Relaxed structures: Im-3m V(110) on Ibam SiS2(010)

15 cells of V(110) on 3 of SiS2(010), with [1-15] along [101]; the film is strained by +1.8% and −3.5% in the plane and +1.5% along its normal. The learned potential PET-MAD placed the film on the substrate, for up to three pairs of terminations. DFT then relaxed up to 6 Å on each side of the interface, with the rest of the substrate held and the rest of the film rigid, and the same atoms of each slab alone.

The interface (S48Si24V90), relaxed in r2SCAN+rVV10:
162
Lattice="5.5245 5.5796 0 -11.0491 5.5796 0 0 0 43.2" pbc="T T F"
S -2.764 1.646 7.202
S -5.527 3.941 7.206
S -0.003 3.941 7.206
S -8.289 7.226 7.202
S -2.764 7.226 7.202
S -5.527 9.521 7.206
Si -4.146 2.792 8.356
Si -1.384 2.793 8.356
Si 1.379 2.792 8.356
Si -6.908 8.373 8.356
Si -4.146 8.371 8.356
Si -1.384 8.373 8.356
S -0.002 1.631 9.492
S -2.765 3.947 9.498
S 2.759 3.947 9.498
S -5.527 7.211 9.492
S -0.002 7.211 9.492
S -2.765 9.527 9.498
S -5.524 4.412 12.066
S 0 4.412 12.066
S -8.287 6.747 12.066
S -2.762 6.747 12.066
S 2.762 6.747 12.066
S -5.525 9.992 12.066
Si -9.668 5.58 13.194
Si -6.906 5.58 13.194
Si -4.143 5.58 13.194
Si -1.381 5.58 13.194
Si 1.381 5.58 13.194
Si 4.143 5.58 13.194
S 0 1.167 14.323
S -8.287 4.412 14.323
S -2.762 4.412 14.323
S 2.762 4.412 14.323
S -5.525 6.747 14.323
S 0 6.747 14.323
S -2.762 1.622 16.813
S -5.524 3.957 16.813
S 0 3.957 16.813
S -8.287 7.202 16.813
S -2.762 7.202 16.813
S -5.525 9.537 16.813
Si -4.143 2.79 17.941
Si -1.381 2.79 17.941
Si 1.381 2.79 17.941
Si -6.906 8.369 17.941
Si -4.143 8.369 17.941
Si -1.381 8.369 17.941
S 0 1.623 19.07
S -2.762 3.957 19.07
S 2.762 3.957 19.07
S -5.524 7.202 19.07
S 0 7.202 19.07
S -2.762 9.537 19.07
S -2.283 6.391 21.493
S -5.499 4.471 21.663
S 0.286 4.455 21.734
S -10.463 5.591 21.806
S 2.879 6.116 22.255
Si -3.68 5.207 22.447
Si -0.97 5.479 23.097
Si 1.618 4.809 23.446
Si 4.516 5.467 23.435
S -2.646 3.569 23.499
S -7.519 6.389 23.628
S 0.282 7.479 23.626
Si -9.592 5.781 23.676
S -6.01 8.912 23.661
Si -5.993 4.032 23.753
S 0.538 2.392 23.949
S -2.873 8.874 23.886
S -4.393 6.333 24.114
V -3.959 2.889 25.344
V 0.011 5.894 25.34
V -1.292 3.204 25.447
V -2.432 5.36 25.351
V 2.746 6.273 25.355
V -6.263 7.361 25.421
V -4.711 9.854 25.448
V 3.71 4.048 25.475
V -7.654 4.81 25.519
V -0.247 0.943 25.562
V 1.261 3.729 25.604
V -8.746 7.062 25.613
V -1.119 8.047 25.564
V -3.537 7.671 25.693
V -5.087 4.987 25.764
V -2.122 1.963 27.563
V -3.178 4.153 27.607
V -0.644 4.555 27.585
V 1.936 5.006 27.602
V 4.499 5.349 27.628
V -1.723 6.749 27.636
V 0.846 7.148 27.573
V -5.458 8.668 27.63
V 0.453 2.363 27.707
V -5.815 3.727 27.715
V -9.486 5.7 27.702
V -6.914 6.046 27.675
V -4.332 6.385 27.747
V -8.014 8.326 27.655
V -2.868 9.018 27.735
V -1.378 3.256 29.749
V 3.774 4.031 29.735
V 0.099 5.854 29.729
V 2.657 6.266 29.722
V -4.709 9.989 29.746
V -0.282 1.054 29.771
V -3.923 2.878 29.751
V 1.194 3.672 29.785
V -7.663 4.75 29.776
V -5.048 5.088 29.761
V -2.444 5.468 29.753
V -8.758 7.011 29.771
V -6.179 7.359 29.753
V -3.599 7.705 29.766
V -0.99 8.07 29.767
V -2.111 1.959 31.913
V 0.467 2.331 31.913
V -5.794 3.819 31.913
V -3.216 4.19 31.913
V -0.638 4.562 31.913
V 1.94 4.934 31.913
V 4.518 5.306 31.913
V -9.477 5.678 31.913
V -6.899 6.05 31.913
V -4.321 6.422 31.913
V -1.743 6.794 31.913
V 0.835 7.166 31.913
V -8.004 8.282 31.913
V -5.426 8.654 31.913
V -2.848 9.026 31.913
V -0.268 1.022 34.069
V -3.951 2.882 34.069
V -1.373 3.254 34.069
V 1.205 3.626 34.069
V 3.783 3.998 34.069
V -7.634 4.742 34.069
V -5.056 5.114 34.069
V -2.478 5.486 34.069
V 0.1 5.858 34.069
V 2.678 6.23 34.069
V -8.739 6.974 34.069
V -6.161 7.346 34.069
V -3.583 7.718 34.069
V -1.005 8.09 34.069
V -4.688 9.95 34.069
V -2.11 1.95 36.066
V 0.468 2.322 36.066
V -5.793 3.81 36.066
V -3.215 4.182 36.066
V -0.636 4.554 36.066
V 1.942 4.926 36.066
V 4.52 5.298 36.066
V -9.476 5.67 36.066
V -6.898 6.042 36.066
V -4.319 6.414 36.066
V -1.741 6.786 36.066
V 0.837 7.158 36.066
V -8.002 8.274 36.066
V -5.424 8.646 36.066
V -2.846 9.018 36.066

The strained slab of Im-3m V(110) alone (V90), relaxed in r2SCAN+rVV10:
90
Lattice="5.5245 5.5796 0 -11.0491 5.5796 0 0 0 24" pbc="T T F"
V -0.26 1.044 6.749
V -3.943 2.904 6.749
V -1.365 3.276 6.749
V 1.214 3.648 6.749
V 3.792 4.019 6.749
V -7.626 4.763 6.749
V -5.048 5.135 6.749
V -2.47 5.507 6.749
V 0.109 5.879 6.749
V 2.687 6.251 6.749
V -8.731 6.995 6.749
V -6.152 7.367 6.749
V -3.574 7.739 6.749
V -0.996 8.111 6.749
V -4.679 9.971 6.749
V -2.101 1.974 8.764
V 0.477 2.346 8.764
V -5.784 3.834 8.764
V -3.206 4.206 8.764
V -0.628 4.578 8.764
V 1.95 4.95 8.764
V 4.528 5.322 8.764
V -9.467 5.694 8.764
V -6.889 6.066 8.764
V -4.311 6.438 8.764
V -1.733 6.81 8.764
V 0.845 7.182 8.764
V -7.994 8.298 8.764
V -5.416 8.67 8.764
V -2.838 9.042 8.764
V -0.261 1.046 10.901
V -3.944 2.905 10.901
V -1.366 3.277 10.901
V 1.213 3.649 10.901
V 3.791 4.021 10.901
V -7.627 4.765 10.901
V -5.049 5.137 10.901
V -2.471 5.509 10.901
V 0.108 5.881 10.901
V 2.686 6.253 10.901
V -8.732 6.997 10.901
V -6.154 7.369 10.901
V -3.575 7.741 10.901
V -0.997 8.113 10.901
V -4.68 9.973 10.901
V -2.103 1.974 13.057
V 0.475 2.346 13.057
V -5.786 3.834 13.057
V -3.208 4.206 13.057
V -0.63 4.578 13.057
V 1.949 4.95 13.057
V 4.527 5.322 13.057
V -9.469 5.694 13.057
V -6.891 6.066 13.057
V -4.313 6.437 13.057
V -1.734 6.809 13.057
V 0.844 7.181 13.057
V -7.996 8.297 13.057
V -5.418 8.669 13.057
V -2.839 9.041 13.057
V -0.26 1.037 15.213
V -3.943 2.897 15.213
V -1.365 3.269 15.213
V 1.213 3.641 15.213
V 3.791 4.013 15.213
V -7.626 4.757 15.213
V -5.048 5.129 15.213
V -2.47 5.501 15.213
V 0.108 5.873 15.213
V 2.687 6.245 15.213
V -8.731 6.989 15.213
V -6.153 7.361 15.213
V -3.575 7.733 15.213
V -0.997 8.105 15.213
V -4.68 9.965 15.213
V -2.101 1.965 17.21
V 0.477 2.337 17.21
V -5.784 3.825 17.21
V -3.206 4.197 17.21
V -0.628 4.569 17.21
V 1.95 4.941 17.21
V 4.528 5.313 17.21
V -9.467 5.685 17.21
V -6.889 6.057 17.21
V -4.311 6.429 17.21
V -1.733 6.801 17.21
V 0.845 7.173 17.21
V -7.994 8.289 17.21
V -5.416 8.661 17.21
V -2.838 9.033 17.21
